Relaxed structures from a DFT study of Ti(CH2)Cl3 adsorbed on Al-terminated γ-TiAl(110)

They can include metastable forms and reference structures, such as a clean host or a free molecule. Learned potentials proposed many of the starting structures, and made any amorphous part.

A slab (Al48CCl3H2Ti37), relaxed in rev-vdW-DF2 with the first 48 atoms held:
91
Lattice="12.1905 0 0 -4.0635 11.2331 0 0 0 25" pbc="T T F"
Al 0 1.404 6
Al 4.064 1.404 6
Al 8.127 1.404 6
Al 0 4.212 6
Al 4.064 4.212 6
Al 8.127 4.212 6
Al 0 7.021 6
Al 4.064 7.021 6
Al 8.127 7.021 6
Al 0 9.829 6
Al 4.064 9.829 6
Al 8.127 9.829 6
Ti 2.032 0 7.404
Ti 6.095 0 7.404
Ti 10.159 0 7.404
Ti 2.032 2.808 7.404
Ti 6.095 2.808 7.404
Ti 10.159 2.808 7.404
Ti -2.032 5.617 7.404
Ti 2.032 5.617 7.404
Ti 6.095 5.617 7.404
Ti -2.032 8.425 7.404
Ti 2.032 8.425 7.404
Ti 6.095 8.425 7.404
Al 0 1.404 8.808
Al 4.064 1.404 8.808
Al 8.127 1.404 8.808
Al 0 4.212 8.808
Al 4.064 4.212 8.808
Al 8.127 4.212 8.808
Al 0 7.021 8.808
Al 4.064 7.021 8.808
Al 8.127 7.021 8.808
Al 0 9.829 8.808
Al 4.064 9.829 8.808
Al 8.127 9.829 8.808
Ti 2.032 0 10.212
Ti 6.095 0 10.212
Ti 10.159 0 10.212
Ti 2.032 2.808 10.212
Ti 6.095 2.808 10.212
Ti 10.159 2.808 10.212
Ti -2.032 5.617 10.212
Ti 2.032 5.617 10.212
Ti 6.095 5.617 10.212
Ti -2.032 8.425 10.212
Ti 2.032 8.425 10.212
Ti 6.095 8.425 10.212
Al 4.062 1.381 11.624
Al 8.131 1.403 11.625
Al 4.062 4.215 11.621
Al 8.117 4.189 11.608
Al 4.079 7.012 11.617
Al 8.101 7.035 11.598
Al 0.003 9.792 11.649
Al 4.066 9.835 11.63
Al 8.111 9.868 11.628
Al 0.001 1.423 11.656
Al 0.021 4.249 11.676
Al 0.014 7.001 11.654
Ti 2.074 2.818 13.027
Ti 6.084 2.773 12.995
Ti 6.12 5.604 12.985
Ti 10.01 5.63 13
Ti -2.172 8.439 13.037
Ti 6.109 8.464 13.008
Ti 2.027 11.189 13.035
Ti 10.103 0.023 13.086
Ti 10.151 2.841 13.085
Ti 2.151 8.392 13.11
Ti -1.998 11.209 13.067
Ti 2.109 5.646 13.19
Al 8.104 1.427 14.348
Al 4.152 4.167 14.323
Al -0.184 7.091 14.312
Al 0.027 1.425 14.365
Al 4.089 1.383 14.362
Al 8.068 4.203 14.352
Al -0.031 4.261 14.401
Al 4.284 6.986 14.445
Al 8.055 7.031 14.376
Al 8.094 9.868 14.383
Al -0.021 9.786 14.46
Al 4.081 9.828 14.554
H 1.99 5.656 15.392
C 0.89 5.893 15.482
Ti 1.995 7.98 15.771
H 0.588 5.499 16.472
Cl 3.842 6.7 16.764
Cl 0.167 9.221 16.78
Cl 3.428 9.872 16.765

A slab (Al48CCl3H2Ti37), relaxed in rev-vdW-DF2 with the first 48 atoms held:
91
Lattice="12.1905 0 0 -4.0635 11.2331 0 0 0 25" pbc="T T F"
Al 0 1.404 6
Al 4.064 1.404 6
Al 8.127 1.404 6
Al 0 4.212 6
Al 4.064 4.212 6
Al 8.127 4.212 6
Al 0 7.021 6
Al 4.064 7.021 6
Al 8.127 7.021 6
Al 0 9.829 6
Al 4.064 9.829 6
Al 8.127 9.829 6
Ti 2.032 0 7.404
Ti 6.095 0 7.404
Ti 10.159 0 7.404
Ti 2.032 2.808 7.404
Ti 6.095 2.808 7.404
Ti 10.159 2.808 7.404
Ti -2.032 5.617 7.404
Ti 2.032 5.617 7.404
Ti 6.095 5.617 7.404
Ti -2.032 8.425 7.404
Ti 2.032 8.425 7.404
Ti 6.095 8.425 7.404
Al 0 1.404 8.808
Al 4.064 1.404 8.808
Al 8.127 1.404 8.808
Al 0 4.212 8.808
Al 4.064 4.212 8.808
Al 8.127 4.212 8.808
Al 0 7.021 8.808
Al 4.064 7.021 8.808
Al 8.127 7.021 8.808
Al 0 9.829 8.808
Al 4.064 9.829 8.808
Al 8.127 9.829 8.808
Ti 2.032 0 10.212
Ti 6.095 0 10.212
Ti 10.159 0 10.212
Ti 2.032 2.808 10.212
Ti 6.095 2.808 10.212
Ti 10.159 2.808 10.212
Ti -2.032 5.617 10.212
Ti 2.032 5.617 10.212
Ti 6.095 5.617 10.212
Ti -2.032 8.425 10.212
Ti 2.032 8.425 10.212
Ti 6.095 8.425 10.212
Al 4.078 1.416 11.616
Al 8.097 1.39 11.597
Al 4.066 4.22 11.623
Al 8.117 4.236 11.606
Al -0.01 6.991 11.637
Al 4.061 7.034 11.639
Al 8.142 7.043 11.63
Al -0.004 9.82 11.629
Al 4.043 9.799 11.626
Al 0.018 1.421 11.654
Al 0.015 4.169 11.676
Al 8.143 9.865 11.651
Ti 6.117 2.831 12.987
Ti 10.003 2.789 12.999
Ti 2.053 5.604 13.031
Ti 6.12 5.666 13.01
Ti -2.022 8.44 13.043
Ti 2.036 11.197 13.006
Ti 5.956 11.22 13.037
Ti 2.158 0.031 13.115
Ti 10.134 5.581 13.067
Ti 1.946 8.411 13.079
Ti 6.142 8.473 13.068
Ti 2.119 2.783 13.184
Al -0.176 1.335 14.309
Al 4.157 4.276 14.322
Al 4.07 7.046 14.343
Al 4.283 1.445 14.446
Al 8.049 1.392 14.375
Al -0.049 4.15 14.396
Al 8.08 4.223 14.36
Al -0.005 6.959 14.365
Al 8.15 7.041 14.367
Al 4.018 9.798 14.377
Al 8.124 9.872 14.46
Al 0.01 9.825 14.562
H 1.979 2.782 15.407
C 0.882 2.533 15.492
Ti 1.998 0.455 15.777
H 0.568 2.92 16.48
Cl 3.844 1.734 16.765
Cl -0.631 9.794 16.774
Cl 8.303 10.439 16.781

A slab (Al48CCl3H2Ti37), relaxed in rev-vdW-DF2 with the first 48 atoms held:
91
Lattice="12.1905 0 0 -4.0635 11.2331 0 0 0 25" pbc="T T F"
Al 0 1.404 6
Al 4.064 1.404 6
Al 8.127 1.404 6
Al 0 4.212 6
Al 4.064 4.212 6
Al 8.127 4.212 6
Al 0 7.021 6
Al 4.064 7.021 6
Al 8.127 7.021 6
Al 0 9.829 6
Al 4.064 9.829 6
Al 8.127 9.829 6
Ti 2.032 0 7.404
Ti 6.095 0 7.404
Ti 10.159 0 7.404
Ti 2.032 2.808 7.404
Ti 6.095 2.808 7.404
Ti 10.159 2.808 7.404
Ti -2.032 5.617 7.404
Ti 2.032 5.617 7.404
Ti 6.095 5.617 7.404
Ti -2.032 8.425 7.404
Ti 2.032 8.425 7.404
Ti 6.095 8.425 7.404
Al 0 1.404 8.808
Al 4.064 1.404 8.808
Al 8.127 1.404 8.808
Al 0 4.212 8.808
Al 4.064 4.212 8.808
Al 8.127 4.212 8.808
Al 0 7.021 8.808
Al 4.064 7.021 8.808
Al 8.127 7.021 8.808
Al 0 9.829 8.808
Al 4.064 9.829 8.808
Al 8.127 9.829 8.808
Ti 2.032 0 10.212
Ti 6.095 0 10.212
Ti 10.159 0 10.212
Ti 2.032 2.808 10.212
Ti 6.095 2.808 10.212
Ti 10.159 2.808 10.212
Ti -2.032 5.617 10.212
Ti 2.032 5.617 10.212
Ti 6.095 5.617 10.212
Ti -2.032 8.425 10.212
Ti 2.032 8.425 10.212
Ti 6.095 8.425 10.212
Al 0.006 1.403 11.632
Al 4.064 1.413 11.63
Al 0.006 4.221 11.636
Al 4.069 4.207 11.642
Al 8.117 4.198 11.638
Al 0.002 7.012 11.637
Al 4.066 7.024 11.623
Al 8.125 7.018 11.621
Al -0.002 9.822 11.618
Al 4.062 9.831 11.619
Al 8.13 9.833 11.628
Al 8.116 1.41 11.668
Ti 2.053 0.004 13.042
Ti 6.06 0.011 13.038
Ti 10.168 0.006 13.048
Ti 2.017 2.818 13.048
Ti 10.203 2.811 13.044
Ti 6.092 5.601 13.033
Ti -2.038 8.415 13.027
Ti 2.028 8.43 13.037
Ti 6.107 8.427 13.027
Ti 2.07 5.612 13.066
Ti 10.129 5.6 13.056
Ti 6.07 2.8 13.151
Al 4.073 7.043 14.339
Al 8.12 7.032 14.339
Al -0.016 9.795 14.336
Al 4.076 9.81 14.325
Al 0.011 1.402 14.385
Al 0.007 4.222 14.386
Al -0.003 7.004 14.352
Al 8.136 9.837 14.352
Al 3.993 1.383 14.481
Al 4.038 4.233 14.533
Al 8.165 4.217 14.473
Al 8.207 1.368 14.561
Ti 6.175 2.645 16.015
C 7.559 1.212 16.49
H 7.128 0.217 16.681
Cl 4.395 1.136 16.767
Cl 7.842 4.255 16.786
Cl 4.506 4.376 16.807
H 8.371 1.434 17.2

A slab (Al48CCl3H2Ti37), relaxed in rev-vdW-DF2 with the first 48 atoms held:
91
Lattice="12.1905 0 0 -4.0635 11.2331 0 0 0 25" pbc="T T F"
Al 0 1.404 6
Al 4.064 1.404 6
Al 8.127 1.404 6
Al 0 4.212 6
Al 4.064 4.212 6
Al 8.127 4.212 6
Al 0 7.021 6
Al 4.064 7.021 6
Al 8.127 7.021 6
Al 0 9.829 6
Al 4.064 9.829 6
Al 8.127 9.829 6
Ti 2.032 0 7.404
Ti 6.095 0 7.404
Ti 10.159 0 7.404
Ti 2.032 2.808 7.404
Ti 6.095 2.808 7.404
Ti 10.159 2.808 7.404
Ti -2.032 5.617 7.404
Ti 2.032 5.617 7.404
Ti 6.095 5.617 7.404
Ti -2.032 8.425 7.404
Ti 2.032 8.425 7.404
Ti 6.095 8.425 7.404
Al 0 1.404 8.808
Al 4.064 1.404 8.808
Al 8.127 1.404 8.808
Al 0 4.212 8.808
Al 4.064 4.212 8.808
Al 8.127 4.212 8.808
Al 0 7.021 8.808
Al 4.064 7.021 8.808
Al 8.127 7.021 8.808
Al 0 9.829 8.808
Al 4.064 9.829 8.808
Al 8.127 9.829 8.808
Ti 2.032 0 10.212
Ti 6.095 0 10.212
Ti 10.159 0 10.212
Ti 2.032 2.808 10.212
Ti 6.095 2.808 10.212
Ti 10.159 2.808 10.212
Ti -2.032 5.617 10.212
Ti 2.032 5.617 10.212
Ti 6.095 5.617 10.212
Ti -2.032 8.425 10.212
Ti 2.032 8.425 10.212
Ti 6.095 8.425 10.212
Al 0.01 1.401 11.617
Al 4.061 1.414 11.625
Al 8.132 1.415 11.64
Al 0.005 4.209 11.619
Al 8.125 4.213 11.642
Al -0.003 7.033 11.617
Al 4.071 7.026 11.639
Al -0.006 9.841 11.623
Al 4.071 9.843 11.621
Al 8.125 9.801 11.627
Al 4.073 4.226 11.66
Al 8.108 6.99 11.668
Ti 6.072 0.049 13.044
Ti 2.054 2.819 13.037
Ti 10.207 2.785 13.044
Ti 2 5.646 12.992
Ti -2.032 8.4 13.046
Ti 2.011 8.475 13.014
Ti -2.053 11.22 13.007
Ti 6.156 11.208 13.029
Ti 6.075 2.822 13.125
Ti -1.968 5.622 13.07
Ti 6.11 8.382 13.097
Ti 5.984 5.633 13.293
Al 0.035 1.399 14.346
Al 3.981 1.378 14.34
Al 8.221 1.366 14.329
Al -0.016 9.84 14.343
Al 4.041 9.883 14.305
Al 0.045 4.215 14.366
Al 8.343 4.182 14.364
Al 0.025 7.045 14.369
Al 3.87 7.129 14.449
Al 8.153 9.813 14.358
Al 8.214 7.003 14.499
Al 3.696 4.25 14.627
C 6.309 4.156 14.901
H 5.861 3.081 15.04
H 6.682 4.166 15.989
Ti 5.794 5.933 16.005
Cl 4.333 7.628 16.81
Cl 4.096 4.35 16.936
Cl 7.813 6.793 16.918

A slab (Al48CCl3H2Ti37), relaxed in rev-vdW-DF2 with the first 48 atoms held:
91
Lattice="12.1905 0 0 -4.0635 11.2331 0 0 0 25" pbc="T T F"
Al 0 1.404 6
Al 4.064 1.404 6
Al 8.127 1.404 6
Al 0 4.212 6
Al 4.064 4.212 6
Al 8.127 4.212 6
Al 0 7.021 6
Al 4.064 7.021 6
Al 8.127 7.021 6
Al 0 9.829 6
Al 4.064 9.829 6
Al 8.127 9.829 6
Ti 2.032 0 7.404
Ti 6.095 0 7.404
Ti 10.159 0 7.404
Ti 2.032 2.808 7.404
Ti 6.095 2.808 7.404
Ti 10.159 2.808 7.404
Ti -2.032 5.617 7.404
Ti 2.032 5.617 7.404
Ti 6.095 5.617 7.404
Ti -2.032 8.425 7.404
Ti 2.032 8.425 7.404
Ti 6.095 8.425 7.404
Al 0 1.404 8.808
Al 4.064 1.404 8.808
Al 8.127 1.404 8.808
Al 0 4.212 8.808
Al 4.064 4.212 8.808
Al 8.127 4.212 8.808
Al 0 7.021 8.808
Al 4.064 7.021 8.808
Al 8.127 7.021 8.808
Al 0 9.829 8.808
Al 4.064 9.829 8.808
Al 8.127 9.829 8.808
Ti 2.032 0 10.212
Ti 6.095 0 10.212
Ti 10.159 0 10.212
Ti 2.032 2.808 10.212
Ti 6.095 2.808 10.212
Ti 10.159 2.808 10.212
Ti -2.032 5.617 10.212
Ti 2.032 5.617 10.212
Ti 6.095 5.617 10.212
Ti -2.032 8.425 10.212
Ti 2.032 8.425 10.212
Ti 6.095 8.425 10.212
Al -0.002 1.411 11.618
Al 8.157 1.442 11.614
Al 0.007 4.237 11.621
Al 4.057 4.186 11.624
Al 8.13 4.209 11.641
Al 4.062 7.012 11.613
Al 8.129 7.021 11.635
Al 4.089 9.825 11.6
Al 8.111 9.8 11.624
Al 4.049 1.358 11.67
Al -0.013 7.056 11.655
Al -0.009 9.834 11.66
Ti 6.269 0.031 12.982
Ti 10.153 0.031 13.001
Ti 2.026 2.789 13.01
Ti -2.036 5.631 13.021
Ti 2.073 5.614 13.031
Ti 6.052 5.574 13.013
Ti 6.073 8.401 13.002
Ti 6.057 2.771 13.066
Ti 10.241 2.832 13.073
Ti 2.084 8.455 13.052
Ti -2.183 11.177 13.078
Ti -2.081 8.467 13.274
Al 8.13 4.201 14.342
Al 0.014 4.261 14.34
Al 8.016 6.957 14.321
Al 8.171 1.442 14.367
Al 4.035 4.186 14.372
Al 0.133 7.028 14.377
Al 4.082 7.019 14.352
Al 4.124 9.843 14.369
Al 0.231 9.875 14.405
Al -0.003 1.424 14.493
Al 4.021 1.419 14.468
Al 7.902 9.804 14.494
Ti -1.964 10.885 15.706
C 4.105 0.004 16.028
Cl -1.367 8.239 15.955
H 5.179 0.089 16.249
Cl 1.032 1.647 16.66
Cl 8.2 9.82 16.787
H -0.431 11.14 17.05
